Relaxed structures from a DFT study of an adatom of S on free-standing monolayer 2H-WS2

They can include metastable forms and reference structures, such as a clean host or a free molecule. Learned potentials proposed many of the starting structures, and made any amorphous part.

A slab (S163W81), relaxed in r2SCAN+rVV10:
244
Lattice="28.5298 0 0 -14.2649 24.7075 0 0 0 19" pbc="T T F"
S -0.003 1.845 6.994
S 3.172 1.845 6.994
S 6.341 1.831 7.008
S 9.51 1.83 7.01
S 12.68 1.83 7.011
S 15.85 1.83 7.011
S 19.02 1.83 7.011
S 22.189 1.83 7.01
S 25.359 1.831 7.008
S -1.586 4.58 7.009
S 1.585 4.579 7.011
S 4.756 4.58 7.009
S 7.925 4.576 7.01
S 11.095 4.575 7.011
S 14.265 4.575 7.011
S 17.435 4.575 7.011
S 20.605 4.575 7.011
S 23.775 4.576 7.01
S -3.169 7.321 7.011
S 0 7.322 7.012
S 3.17 7.322 7.012
S 6.34 7.321 7.011
S 9.51 7.321 7.011
S 12.68 7.321 7.011
S 15.85 7.321 7.011
S 19.02 7.321 7.011
S 22.19 7.321 7.011
S -4.755 10.066 7.011
S -1.585 10.066 7.011
S 1.585 10.066 7.011
S 4.755 10.066 7.011
S 7.925 10.066 7.011
S 11.095 10.066 7.011
S 14.265 10.066 7.011
S 17.435 10.066 7.011
S 20.605 10.066 7.011
S -6.34 12.811 7.011
S -3.17 12.811 7.011
S 0 12.811 7.011
S 3.17 12.811 7.011
S 6.34 12.811 7.011
S 9.51 12.811 7.011
S 12.68 12.811 7.011
S 15.85 12.811 7.011
S 19.02 12.811 7.011
S -7.925 15.557 7.011
S -4.755 15.557 7.011
S -1.585 15.557 7.011
S 1.585 15.557 7.011
S 4.755 15.557 7.011
S 7.925 15.557 7.011
S 11.094 15.557 7.011
S 14.265 15.556 7.01
S 17.435 15.556 7.01
S -9.506 18.299 7.009
S -6.339 18.301 7.012
S -3.17 18.302 7.011
S 0 18.302 7.011
S 3.17 18.302 7.011
S 6.34 18.302 7.012
S 9.509 18.302 7.012
S 12.676 18.299 7.009
S 15.85 18.301 7.008
S -11.084 21.038 6.994
S -7.922 21.045 7.011
S -4.754 21.046 7.012
S -1.585 21.047 7.011
S 1.585 21.047 7.011
S 4.755 21.047 7.011
S 7.924 21.046 7.012
S 11.092 21.045 7.01
S 14.254 21.038 6.994
S -12.68 23.792 7.024
S -9.496 23.787 6.994
S -6.335 23.791 7.009
S -3.17 23.792 7.011
S 0 23.792 7.011
S 3.17 23.792 7.011
S 6.34 23.792 7.011
S 9.505 23.791 7.009
S 12.666 23.787 6.994
W 3.198 0.017 8.554
W 9.51 0 8.573
W 12.68 0 8.574
W 15.85 0 8.574
W 19.02 0 8.574
W 22.189 0 8.573
W 28.501 0.017 8.554
W -1.583 2.749 8.568
W 1.585 2.742 8.567
W 4.752 2.749 8.568
W 7.925 2.745 8.572
W 11.095 2.745 8.574
W 14.265 2.745 8.574
W 17.435 2.745 8.574
W 20.605 2.745 8.573
W 23.774 2.745 8.571
W -3.17 5.491 8.573
W -0.001 5.492 8.573
W 3.171 5.492 8.574
W 6.34 5.491 8.573
W 9.51 5.491 8.574
W 12.68 5.491 8.574
W 15.85 5.491 8.574
W 19.02 5.491 8.574
W 22.19 5.491 8.573
W -4.755 8.236 8.574
W -1.585 8.236 8.574
W 1.585 8.236 8.575
W 4.755 8.236 8.574
W 7.925 8.236 8.574
W 11.095 8.236 8.574
W 14.265 8.236 8.574
W 17.435 8.236 8.574
W 20.605 8.236 8.574
W -6.34 10.981 8.574
W -3.17 10.981 8.574
W 0 10.981 8.574
W 3.17 10.981 8.574
W 6.34 10.981 8.574
W 9.51 10.981 8.574
W 12.68 10.981 8.574
W 15.85 10.981 8.574
W 19.02 10.981 8.574
W -7.925 13.726 8.574
W -4.755 13.726 8.574
W -1.585 13.726 8.574
W 1.585 13.726 8.574
W 4.755 13.726 8.574
W 7.925 13.726 8.574
W 11.095 13.726 8.574
W 14.265 13.726 8.573
W 17.435 13.726 8.574
W -9.51 16.471 8.573
W -6.34 16.472 8.574
W -3.17 16.472 8.574
W 0 16.472 8.574
W 3.17 16.472 8.574
W 6.34 16.472 8.574
W 9.51 16.472 8.574
W 12.68 16.471 8.573
W 15.85 16.471 8.571
W -11.091 19.218 8.568
W -7.925 19.215 8.574
W -4.755 19.217 8.575
W -1.585 19.217 8.574
W 1.585 19.217 8.574
W 4.755 19.217 8.574
W 7.925 19.217 8.575
W 11.094 19.216 8.573
W 14.261 19.218 8.568
W 15.85 21.929 8.554
W -9.512 21.964 8.567
W -6.338 21.963 8.574
W -3.17 21.962 8.574
W 0 21.962 8.574
W 3.17 21.962 8.574
W 6.34 21.962 8.575
W 9.508 21.963 8.573
W 12.682 21.964 8.566
W -7.923 24.703 8.568
W 11.093 24.704 8.568
S -0.002 1.828 10.13
S 3.171 1.828 10.13
S 6.338 1.829 10.131
S 9.51 1.831 10.136
S 12.68 1.83 10.136
S 15.85 1.83 10.136
S 19.02 1.83 10.136
S 22.19 1.831 10.136
S 25.361 1.829 10.131
S -1.586 4.575 10.135
S 1.585 4.571 10.133
S 4.755 4.575 10.135
S 7.925 4.575 10.136
S 11.095 4.575 10.136
S 14.265 4.575 10.136
S 17.435 4.575 10.136
S 20.605 4.575 10.136
S 23.775 4.575 10.136
S -3.17 7.32 10.137
S 0 7.32 10.138
S 3.17 7.32 10.138
S 6.34 7.321 10.136
S 9.51 7.321 10.136
S 12.68 7.321 10.136
S 15.85 7.321 10.136
S 19.02 7.321 10.136
S 22.19 7.321 10.136
S -4.755 10.066 10.136
S -1.585 10.066 10.136
S 1.585 10.066 10.136
S 4.755 10.066 10.136
S 7.925 10.066 10.136
S 11.095 10.066 10.136
S 14.265 10.066 10.136
S 17.435 10.066 10.136
S 20.605 10.066 10.136
S -6.34 12.811 10.136
S -3.17 12.811 10.136
S 0 12.811 10.136
S 3.17 12.811 10.136
S 6.34 12.811 10.136
S 9.51 12.811 10.136
S 12.68 12.811 10.136
S 15.85 12.811 10.136
S 19.02 12.811 10.136
S -7.925 15.557 10.136
S -4.755 15.557 10.136
S -1.585 15.557 10.136
S 1.585 15.557 10.136
S 4.755 15.557 10.136
S 7.925 15.557 10.136
S 11.095 15.556 10.137
S 14.266 15.557 10.136
S 17.434 15.557 10.136
S -9.511 18.302 10.135
S -6.34 18.302 10.138
S -3.17 18.302 10.136
S 0 18.302 10.136
S 3.17 18.302 10.136
S 6.34 18.302 10.137
S 9.511 18.302 10.138
S 12.68 18.302 10.135
S 15.85 18.304 10.131
S -11.098 21.047 10.13
S -7.929 21.049 10.133
S -4.755 21.047 10.138
S -1.585 21.047 10.136
S 1.585 21.047 10.136
S 4.755 21.047 10.136
S 7.925 21.048 10.138
S 11.099 21.049 10.133
S 14.267 21.047 10.13
S -12.681 23.793 10.073
S -9.511 23.795 10.131
S -6.34 23.793 10.135
S -3.17 23.792 10.136
S 0 23.792 10.136
S 3.17 23.792 10.136
S 6.34 23.793 10.137
S 9.51 23.793 10.135
S 12.681 23.795 10.13
S -12.685 23.794 12.006

A slab (S73W36, charge -1, net moment 1 μB), relaxed in rev-vdW-DF2:
109
Lattice="19.0394 0 0 -9.5197 16.4886 0 0 0 19" pbc="T T F"
S -0.001 1.83 6.935
S 3.175 1.833 6.943
S 6.347 1.832 6.947
S 9.519 1.832 6.947
S 12.691 1.833 6.943
S 15.867 1.829 6.936
S -1.587 4.578 6.945
S 1.585 4.581 6.945
S 4.76 4.58 6.947
S 7.933 4.58 6.948
S 11.106 4.58 6.947
S 14.281 4.582 6.945
S -3.173 7.33 6.95
S 0 7.33 6.95
S 3.172 7.329 6.949
S 6.346 7.328 6.947
S 9.52 7.328 6.947
S 12.695 7.329 6.948
S -4.758 10.076 6.95
S 1.585 10.076 6.95
S 4.758 10.077 6.945
S 7.933 10.075 6.943
S 11.109 10.077 6.945
S -6.349 12.826 6.946
S -3.172 12.823 6.95
S 3.176 12.826 6.946
S 6.348 12.827 6.936
S 9.518 12.827 6.936
S -7.936 15.573 6.935
S -4.76 15.57 6.945
S -1.586 15.571 6.949
S 1.586 15.57 6.945
S 4.763 15.573 6.936
S 7.933 15.572 6.883
S -1.586 10.076 6.951
S -0.001 12.823 6.95
W 3.174 0.003 8.517
W 6.346 -0.001 8.522
W 9.521 -0.001 8.523
W 12.692 0.003 8.517
W 1.589 2.747 8.517
W 4.759 2.748 8.521
W 7.933 2.748 8.523
W 11.107 2.748 8.521
W 14.277 2.748 8.516
W 17.453 2.741 8.514
W -3.171 5.495 8.522
W -0.002 5.495 8.522
W 3.172 5.496 8.522
W 6.347 5.496 8.523
W 9.52 5.496 8.523
W 12.694 5.496 8.522
W -4.759 8.245 8.525
W -1.586 8.245 8.526
W 1.586 8.245 8.525
W 4.76 8.245 8.522
W 7.933 8.245 8.52
W 11.107 8.245 8.522
W -6.347 10.995 8.522
W -3.173 10.992 8.526
W 0 10.992 8.526
W 3.174 10.995 8.523
W 6.349 10.991 8.517
W 9.518 10.99 8.516
W -4.762 13.74 8.523
W -1.587 13.74 8.525
W 1.589 13.74 8.523
W 4.766 13.744 8.514
W 11.1 13.744 8.514
W 7.933 13.776 8.505
W 6.378 16.471 8.505
W 9.49 16.471 8.504
S -0.002 1.821 10.09
S 3.171 1.831 10.093
S 6.345 1.833 10.098
S 9.522 1.833 10.098
S 12.695 1.831 10.093
S 15.868 1.821 10.09
S -1.587 4.569 10.095
S 1.584 4.576 10.096
S 4.76 4.578 10.098
S 7.933 4.58 10.098
S 11.107 4.578 10.098
S 14.282 4.576 10.096
S -3.173 7.326 10.1
S 0 7.326 10.1
S 3.174 7.328 10.098
S 6.348 7.329 10.098
S 9.518 7.329 10.098
S 12.693 7.328 10.098
S -4.761 10.077 10.1
S -1.587 10.076 10.102
S 1.588 10.078 10.1
S 4.763 10.081 10.097
S 7.933 10.079 10.093
S 11.104 10.08 10.096
S -6.356 12.83 10.095
S -3.175 12.825 10.1
S 0.002 12.825 10.1
S 3.183 12.83 10.095
S 6.356 12.832 10.091
S 9.511 12.832 10.09
S -7.944 15.576 10.09
S -4.765 15.573 10.097
S -1.587 15.573 10.098
S 1.592 15.573 10.097
S 4.771 15.577 10.09
S 7.934 15.574 10.117
S 7.925 15.569 12.117

A slab (S163W81, charge -1, net moment 1 μB), relaxed in r2SCAN+rVV10:
244
Lattice="28.5298 0 0 -14.2649 24.7075 0 0 0 19" pbc="T T F"
S 0.002 1.844 6.993
S 3.171 1.83 7.004
S 6.342 1.83 7.004
S 9.511 1.83 7.006
S 12.681 1.83 7.008
S 15.85 1.829 7.009
S 19.019 1.83 7.009
S 22.189 1.83 7.008
S 25.357 1.843 6.995
S -1.586 4.578 7.008
S 1.586 4.58 7.004
S 4.756 4.577 7.004
S 7.926 4.576 7.005
S 11.096 4.575 7.006
S 14.265 4.575 7.008
S 17.435 4.575 7.008
S 20.604 4.576 7.008
S 23.773 4.58 7.007
S -3.17 7.322 7.008
S 0 7.323 7.007
S 3.17 7.323 7.007
S 6.34 7.322 7.006
S 9.51 7.322 7.006
S 12.68 7.321 7.007
S 15.85 7.321 7.008
S 19.02 7.321 7.008
S 22.19 7.322 7.009
S -4.755 10.067 7.009
S -1.585 10.067 7.009
S 1.585 10.067 7.009
S 4.755 10.068 7.008
S 7.925 10.067 7.008
S 11.095 10.066 7.008
S 14.265 10.066 7.008
S 17.435 10.066 7.008
S 20.605 10.066 7.009
S -6.34 12.811 7.009
S -3.17 12.812 7.01
S 0 12.812 7.01
S 3.17 12.812 7.01
S 6.34 12.812 7.01
S 9.509 12.812 7.009
S 12.68 12.811 7.008
S 15.85 12.811 7.008
S 19.02 12.811 7.009
S -7.924 15.556 7.009
S -4.754 15.557 7.01
S -1.585 15.557 7.01
S 1.585 15.557 7.011
S 4.754 15.557 7.012
S 7.923 15.556 7.011
S 11.094 15.556 7.009
S 14.265 15.556 7.008
S 17.436 15.555 7.009
S -9.508 18.301 7.008
S -6.339 18.301 7.009
S -3.169 18.302 7.01
S 0 18.302 7.011
S 3.17 18.302 7.012
S 6.338 18.301 7.012
S 9.506 18.299 7.01
S 12.679 18.301 7.008
S 15.853 18.298 7.007
S -11.093 21.045 7.008
S -7.923 21.046 7.007
S -4.754 21.046 7.009
S -1.584 21.046 7.01
S 1.585 21.046 7.012
S 4.754 21.046 7.012
S 7.922 21.045 7.012
S 11.083 21.038 6.996
S 14.275 21.038 6.995
S -12.667 23.787 6.993
S -9.505 23.791 7.004
S -6.338 23.791 7.007
S -3.169 23.792 7.008
S 0 23.792 7.01
S 3.169 23.791 7.011
S 6.335 23.791 7.01
S 9.496 23.787 6.996
S 12.679 23.792 7.028
W 0.03 0.018 8.553
W 6.342 0 8.567
W 9.511 0 8.568
W 12.68 0 8.57
W 15.849 0 8.571
W 19.018 0 8.572
W 25.329 0.017 8.555
W -1.585 2.743 8.564
W 1.583 2.749 8.563
W 4.756 2.746 8.565
W 7.926 2.745 8.566
W 11.095 2.745 8.568
W 14.265 2.745 8.569
W 17.435 2.745 8.57
W 20.604 2.746 8.569
W 23.777 2.749 8.566
W -3.171 5.492 8.569
W 0.001 5.492 8.567
W 3.171 5.492 8.566
W 6.34 5.491 8.566
W 9.51 5.491 8.567
W 12.68 5.491 8.568
W 15.85 5.491 8.569
W 19.02 5.491 8.569
W 22.189 5.492 8.569
W -4.755 8.237 8.57
W -1.585 8.236 8.57
W 1.585 8.237 8.569
W 4.755 8.236 8.568
W 7.925 8.236 8.568
W 11.095 8.236 8.568
W 14.265 8.236 8.569
W 17.435 8.236 8.569
W 20.604 8.236 8.57
W -6.34 10.981 8.57
W -3.17 10.982 8.571
W 0 10.982 8.571
W 3.17 10.981 8.57
W 6.34 10.981 8.57
W 9.51 10.981 8.569
W 12.68 10.981 8.569
W 15.85 10.981 8.569
W 19.02 10.981 8.57
W -7.925 13.726 8.57
W -4.755 13.726 8.571
W -1.585 13.727 8.571
W 1.585 13.726 8.572
W 4.755 13.726 8.572
W 7.925 13.726 8.571
W 11.095 13.726 8.57
W 14.265 13.726 8.57
W 17.435 13.726 8.57
W -9.509 16.471 8.57
W -6.34 16.471 8.571
W -3.17 16.472 8.571
W 0 16.472 8.572
W 3.17 16.471 8.573
W 6.339 16.471 8.573
W 9.509 16.47 8.571
W 12.68 16.471 8.569
W 15.85 16.47 8.569
W -11.094 19.215 8.569
W -7.924 19.217 8.57
W -4.755 19.217 8.571
W -1.585 19.217 8.572
W 1.585 19.217 8.573
W 4.754 19.217 8.574
W 7.924 19.215 8.573
W 11.09 19.217 8.568
W 14.269 19.217 8.566
W 12.68 21.927 8.555
W -12.682 21.964 8.564
W -9.508 21.962 8.568
W -6.339 21.962 8.569
W -3.17 21.962 8.57
W 0 21.962 8.572
W 3.169 21.962 8.573
W 6.338 21.962 8.573
W 9.512 21.964 8.567
W -11.093 24.704 8.563
W 7.923 24.703 8.568
S 0.003 1.83 10.126
S 3.17 1.83 10.123
S 6.34 1.831 10.127
S 9.51 1.831 10.129
S 12.679 1.831 10.13
S 15.849 1.831 10.132
S 19.02 1.831 10.132
S 22.191 1.83 10.128
S 25.359 1.83 10.128
S -1.584 4.573 10.127
S 1.587 4.576 10.127
S 4.755 4.575 10.127
S 7.925 4.575 10.128
S 11.095 4.576 10.129
S 14.264 4.576 10.13
S 17.434 4.576 10.131
S 20.605 4.575 10.131
S 23.774 4.577 10.13
S -3.17 7.321 10.131
S 0 7.321 10.13
S 3.171 7.321 10.129
S 6.34 7.32 10.129
S 9.51 7.321 10.129
S 12.68 7.321 10.13
S 15.85 7.321 10.13
S 19.019 7.321 10.131
S 22.189 7.321 10.131
S -4.755 10.066 10.132
S -1.585 10.066 10.132
S 1.585 10.066 10.131
S 4.755 10.066 10.131
S 7.925 10.065 10.13
S 11.095 10.065 10.13
S 14.265 10.066 10.13
S 17.434 10.066 10.131
S 20.605 10.066 10.131
S -6.34 12.811 10.132
S -3.17 12.811 10.132
S 0 12.811 10.133
S 3.17 12.811 10.133
S 6.34 12.81 10.133
S 9.51 12.81 10.132
S 12.68 12.811 10.131
S 15.85 12.811 10.131
S 19.02 12.811 10.131
S -7.925 15.556 10.132
S -4.755 15.557 10.132
S -1.586 15.556 10.133
S 1.584 15.556 10.134
S 4.755 15.556 10.134
S 7.925 15.555 10.134
S 11.096 15.556 10.132
S 14.265 15.556 10.131
S 17.435 15.556 10.131
S -9.51 18.302 10.131
S -6.34 18.302 10.132
S -3.17 18.302 10.133
S -0.001 18.302 10.134
S 3.169 18.301 10.135
S 6.34 18.301 10.135
S 9.51 18.3 10.133
S 12.68 18.303 10.128
S 15.851 18.301 10.13
S -11.097 21.049 10.127
S -7.925 21.047 10.13
S -4.755 21.048 10.131
S -1.586 21.047 10.133
S 1.584 21.047 10.134
S 4.755 21.047 10.135
S 7.927 21.049 10.131
S 11.097 21.045 10.13
S 14.264 21.046 10.128
S -12.678 23.795 10.126
S -9.508 23.793 10.127
S -6.34 23.793 10.129
S -3.17 23.793 10.131
S -0.001 23.793 10.133
S 3.169 23.793 10.134
S 6.339 23.793 10.133
S 9.51 23.795 10.13
S 12.681 23.793 10.07
S 12.683 23.795 12.007

A slab (S73W36, charge -2), relaxed in rev-vdW-DF2:
109
Lattice="19.0394 0 0 -9.5197 16.4886 0 0 0 19" pbc="T T F"
S 7.934 15.573 6.777
S -0.003 1.807 6.913
S 3.175 1.833 6.903
S 6.346 1.831 6.902
S 9.52 1.831 6.902
S 12.69 1.834 6.902
S 15.867 1.805 6.915
S -1.587 4.565 6.905
S 1.582 4.577 6.901
S 4.759 4.58 6.902
S 7.933 4.58 6.903
S 11.107 4.581 6.902
S 14.284 4.578 6.9
S -3.172 7.326 6.904
S -0.001 7.326 6.904
S 3.172 7.329 6.903
S 6.346 7.329 6.902
S 9.52 7.329 6.902
S 12.695 7.329 6.903
S -4.761 10.078 6.904
S -1.587 10.076 6.903
S 1.588 10.078 6.904
S 4.76 10.082 6.9
S 7.933 10.073 6.902
S 11.107 10.082 6.9
S -6.36 12.832 6.905
S -3.176 12.825 6.904
S 0.002 12.825 6.904
S 3.187 12.832 6.905
S 6.369 12.839 6.915
S 9.497 12.839 6.915
S -7.957 15.583 6.913
S -4.765 15.57 6.901
S -1.587 15.571 6.903
S 1.592 15.57 6.9
S 4.784 15.585 6.914
W 3.179 0.009 8.479
W 12.686 0.01 8.479
W 1.598 2.749 8.479
W 4.759 2.748 8.477
W 7.933 2.747 8.477
W 11.106 2.748 8.477
W 17.452 2.735 8.481
W 14.267 2.75 8.479
W -3.169 5.491 8.479
W -0.004 5.491 8.479
W 3.169 5.495 8.477
W 6.345 5.496 8.477
W 9.52 5.496 8.477
W 12.697 5.496 8.477
W -4.759 8.245 8.478
W -1.587 8.245 8.478
W 1.586 8.245 8.478
W 4.758 8.248 8.477
W 7.933 8.244 8.477
W 11.108 8.248 8.477
W -6.349 10.998 8.479
W -3.173 10.992 8.478
W 0 10.992 8.478
W 3.176 10.998 8.479
W 6.352 10.98 8.479
W 9.515 10.979 8.479
W -4.767 13.739 8.479
W -1.587 13.74 8.478
W 1.593 13.74 8.479
W 4.772 13.748 8.481
W 11.095 13.747 8.481
W 7.933 13.853 8.485
W 6.443 16.432 8.485
W 9.425 16.434 8.483
W -3.176 16.485 8.477
W 0.003 16.485 8.477
S 0.001 1.813 10.054
S 3.175 1.833 10.053
S 6.345 1.832 10.053
S 9.52 1.832 10.053
S 12.69 1.834 10.053
S 15.864 1.813 10.054
S -1.587 4.566 10.055
S 1.583 4.577 10.056
S 4.759 4.579 10.053
S 7.933 4.58 10.051
S 11.106 4.58 10.053
S 14.283 4.578 10.057
S -3.172 7.326 10.052
S -0.001 7.326 10.052
S 3.173 7.329 10.051
S 6.347 7.328 10.053
S 9.519 7.328 10.053
S 12.693 7.329 10.051
S -4.761 10.078 10.052
S -1.587 10.076 10.053
S 1.588 10.078 10.052
S 4.76 10.081 10.057
S 7.933 10.072 10.053
S 11.106 10.08 10.057
S -6.359 12.831 10.055
S -3.176 12.825 10.052
S 0.002 12.825 10.052
S 3.186 12.832 10.055
S 6.364 12.832 10.055
S 9.502 12.832 10.054
S -7.949 15.583 10.055
S -4.764 15.571 10.056
S -1.587 15.572 10.051
S 1.591 15.571 10.056
S 4.775 15.584 10.055
S 7.934 15.573 10.188
S 7.935 15.574 12.223

A slab (S163W81, charge -2), relaxed in r2SCAN+rVV10:
244
Lattice="28.5298 0 0 -14.2649 24.7075 0 0 0 19" pbc="T T F"
S 12.681 23.793 6.807
S 1.578 4.571 6.949
S 23.782 4.572 6.948
S 9.509 18.31 6.949
S 15.851 18.309 6.948
S -9.517 23.788 6.949
S 6.347 23.788 6.948
S -0.001 1.805 6.964
S 3.172 1.831 6.952
S 6.338 1.827 6.953
S 9.508 1.827 6.953
S 12.68 1.827 6.952
S 15.851 1.827 6.953
S 19.021 1.827 6.953
S 22.187 1.832 6.951
S 25.359 1.803 6.965
S -1.585 4.558 6.955
S 4.751 4.576 6.953
S 7.922 4.574 6.953
S 11.094 4.574 6.952
S 14.266 4.574 6.952
S 17.438 4.574 6.953
S 20.608 4.576 6.953
S -3.167 7.315 6.955
S -0.003 7.315 6.955
S 3.165 7.318 6.954
S 6.336 7.321 6.953
S 9.508 7.321 6.952
S 12.68 7.321 6.952
S 15.852 7.321 6.952
S 19.023 7.321 6.953
S 22.195 7.318 6.954
S -4.753 10.064 6.954
S -1.585 10.064 6.954
S 1.583 10.064 6.954
S 4.752 10.066 6.953
S 7.922 10.067 6.952
S 11.094 10.068 6.952
S 14.266 10.068 6.952
S 17.437 10.067 6.952
S 20.608 10.066 6.953
S -6.338 12.812 6.953
S -3.169 12.811 6.954
S -0.001 12.811 6.954
S 3.168 12.812 6.953
S 6.338 12.814 6.953
S 9.508 12.814 6.953
S 12.68 12.815 6.953
S 15.852 12.814 6.953
S 19.022 12.814 6.953
S -7.925 15.559 6.954
S -4.755 15.557 6.954
S -1.585 15.557 6.954
S 1.585 15.557 6.954
S 4.755 15.559 6.954
S 7.926 15.562 6.954
S 11.093 15.559 6.953
S 14.267 15.559 6.953
S 17.434 15.562 6.954
S -9.513 18.307 6.955
S -6.342 18.303 6.954
S -3.17 18.301 6.954
S 0 18.301 6.954
S 3.172 18.303 6.954
S 6.343 18.307 6.955
S 12.68 18.298 6.952
S -7.931 21.047 6.955
S -4.757 21.046 6.954
S -1.585 21.045 6.953
S 1.587 21.046 6.954
S 4.761 21.047 6.955
S -11.11 21.056 6.955
S 7.941 21.056 6.955
S 11.119 21.06 6.965
S 14.241 21.06 6.966
S -12.702 23.805 6.964
S -6.345 23.789 6.954
S -3.171 23.789 6.953
S 0.001 23.789 6.953
S 3.175 23.791 6.954
S 9.533 23.806 6.965
W 3.18 0.012 8.516
W 22.178 0.013 8.516
W 1.601 2.748 8.516
W 4.754 2.745 8.514
W 7.924 2.742 8.514
W 11.094 2.743 8.514
W 14.265 2.743 8.514
W 17.436 2.743 8.515
W 20.605 2.745 8.514
W 23.757 2.75 8.516
W 26.944 2.731 8.517
W -3.166 5.483 8.517
W -0.004 5.483 8.517
W 3.161 5.486 8.515
W 6.337 5.491 8.514
W 9.508 5.49 8.514
W 12.68 5.49 8.514
W 15.852 5.49 8.514
W 19.023 5.491 8.514
W 22.199 5.486 8.515
W -4.751 8.234 8.516
W -1.585 8.234 8.516
W 1.581 8.234 8.516
W 4.751 8.236 8.515
W 7.922 8.237 8.514
W 11.094 8.236 8.514
W 14.266 8.236 8.514
W 17.437 8.237 8.514
W 20.609 8.236 8.515
W -6.337 10.982 8.515
W -3.169 10.981 8.516
W -0.001 10.981 8.516
W 3.167 10.982 8.515
W 6.337 10.983 8.515
W 9.508 10.983 8.514
W 12.68 10.983 8.514
W 15.852 10.983 8.514
W 19.023 10.983 8.515
W -7.923 13.728 8.515
W -4.754 13.727 8.516
W -1.585 13.727 8.516
W 1.584 13.727 8.516
W 4.753 13.728 8.515
W 7.923 13.73 8.515
W 11.093 13.728 8.515
W 14.266 13.728 8.515
W 17.437 13.73 8.515
W -9.51 16.475 8.516
W -6.34 16.473 8.516
W -3.17 16.472 8.516
W 0 16.472 8.516
W 3.17 16.473 8.516
W 6.34 16.475 8.516
W 9.509 16.482 8.515
W 12.68 16.472 8.514
W 15.851 16.482 8.515
W -11.099 19.224 8.517
W -7.927 19.218 8.516
W -4.756 19.216 8.516
W -1.585 19.216 8.516
W 1.586 19.216 8.516
W 4.757 19.218 8.516
W 7.93 19.224 8.517
W 11.101 19.199 8.516
W 14.26 19.199 8.516
W -9.519 21.962 8.517
W -6.343 21.96 8.516
W -3.171 21.96 8.515
W 0.001 21.96 8.515
W 3.173 21.96 8.516
W 6.349 21.963 8.517
W 9.523 21.97 8.517
W 15.837 21.969 8.517
W 12.68 22.09 8.519
W 11.205 24.644 8.518
W 14.157 24.645 8.517
W -7.933 24.702 8.515
W -4.757 24.704 8.515
W -1.585 24.704 8.515
W 1.587 24.704 8.515
W 4.763 24.702 8.515
S 0.003 1.808 10.075
S 3.172 1.831 10.078
S 6.338 1.828 10.077
S 9.509 1.827 10.076
S 12.68 1.828 10.076
S 15.851 1.827 10.076
S 19.021 1.828 10.077
S 22.187 1.832 10.078
S 25.356 1.808 10.074
S -1.585 4.558 10.08
S 1.579 4.571 10.084
S 4.752 4.575 10.077
S 7.922 4.574 10.075
S 11.094 4.574 10.075
S 14.266 4.574 10.075
S 17.437 4.574 10.075
S 20.607 4.575 10.077
S 23.781 4.571 10.084
S -3.167 7.316 10.078
S -0.003 7.316 10.078
S 3.166 7.317 10.076
S 6.337 7.321 10.076
S 9.508 7.321 10.075
S 12.68 7.321 10.075
S 15.852 7.321 10.075
S 19.023 7.321 10.076
S 22.194 7.317 10.076
S -4.753 10.065 10.077
S -1.585 10.065 10.078
S 1.583 10.065 10.077
S 4.752 10.066 10.077
S 7.923 10.067 10.076
S 11.094 10.067 10.075
S 14.266 10.067 10.075
S 17.437 10.067 10.076
S 20.607 10.066 10.077
S -6.339 12.812 10.077
S -3.17 12.811 10.078
S 0 12.811 10.078
S 3.169 12.812 10.077
S 6.338 12.813 10.077
S 9.508 12.814 10.076
S 12.68 12.814 10.075
S 15.852 12.814 10.076
S 19.021 12.813 10.077
S -7.925 15.559 10.077
S -4.755 15.557 10.078
S -1.585 15.557 10.078
S 1.585 15.557 10.078
S 4.755 15.559 10.077
S 7.926 15.562 10.077
S 11.094 15.558 10.077
S 14.266 15.558 10.077
S 17.433 15.562 10.077
S -9.513 18.307 10.078
S -6.341 18.303 10.078
S -3.17 18.302 10.078
S 0 18.302 10.078
S 3.171 18.303 10.078
S 6.343 18.307 10.078
S 9.511 18.309 10.084
S 12.68 18.298 10.078
S 15.849 18.309 10.084
S -7.931 21.048 10.078
S -4.757 21.046 10.077
S -1.585 21.046 10.077
S 1.587 21.046 10.077
S 4.761 21.048 10.078
S -11.11 21.056 10.08
S 7.941 21.056 10.08
S 11.116 21.054 10.075
S 14.243 21.054 10.074
S -12.698 23.806 10.075
S -9.517 23.79 10.084
S -6.345 23.791 10.076
S -3.171 23.79 10.077
S 0.001 23.79 10.077
S 3.175 23.791 10.077
S 6.347 23.79 10.084
S 9.527 23.807 10.075
S 12.681 23.793 10.211
S 12.682 23.794 12.193
